Relaxed structures: Fd-3m Si(111) on P63/mmc InGaO3(0001)

3 cells of Si(111) on 4 of InGaO3(0001), with [11-2] along [11-20]; the film is strained by −0.1% and −0.1% in the plane and +0.1% along its normal. The learned potential PET-MAD placed the film on the substrate, for up to three pairs of terminations. DFT then relaxed up to 6 Å on each side of the interface, with the rest of the substrate held and the rest of the film rigid, and the same atoms of each slab alone.

The strained slab of Fd-3m Si(111) alone (H3Si48), relaxed in r2SCAN+rVV10:
51
Lattice="-6.643 0 0 3.3215 -5.753 0 0 0 38.4" pbc="T T F"
Si -2.967 -5.418 7.182
Si 0.354 -3.501 7.183
Si -2.967 -1.583 7.187
Si 1.462 -5.418 7.795
Si -1.86 -3.502 7.795
Si -5.183 -1.583 7.795
Si 1.458 -5.424 10.172
Si -1.864 -3.506 10.172
Si -5.185 -1.588 10.172
Si -0.757 -5.424 10.947
Si -4.079 -3.507 10.947
Si -0.756 -1.59 10.947
Si -0.758 -5.425 13.309
Si -4.08 -3.507 13.309
Si -0.758 -1.59 13.309
Si -2.972 -5.426 14.096
Si 0.35 -3.508 14.096
Si -2.972 -1.59 14.096
Si -2.973 -5.425 16.449
Si 0.349 -3.507 16.449
Si -2.973 -1.59 16.449
Si 1.457 -5.426 17.236
Si -1.864 -3.508 17.236
Si -5.186 -1.59 17.236
Si 1.456 -5.425 19.589
Si -1.866 -3.507 19.589
Si -5.187 -1.59 19.589
Si -0.757 -5.426 20.376
Si -4.079 -3.508 20.376
Si -0.757 -1.59 20.376
Si -0.758 -5.425 22.729
Si -4.08 -3.507 22.729
Si -0.758 -1.59 22.729
Si -2.972 -5.426 23.516
Si 0.35 -3.508 23.516
Si -2.972 -1.59 23.516
Si -2.974 -5.426 25.863
Si 0.348 -3.509 25.863
Si -2.974 -1.591 25.863
Si 1.455 -5.427 26.646
Si -1.866 -3.509 26.646
Si -5.188 -1.591 26.646
Si 1.448 -5.424 28.995
Si -1.873 -3.506 28.995
Si -5.195 -1.589 28.995
Si -0.766 -5.424 29.753
Si -4.087 -3.506 29.753
Si -0.766 -1.589 29.753
H -0.766 -5.422 31.248
H -4.088 -3.504 31.248
H -0.766 -1.586 31.248
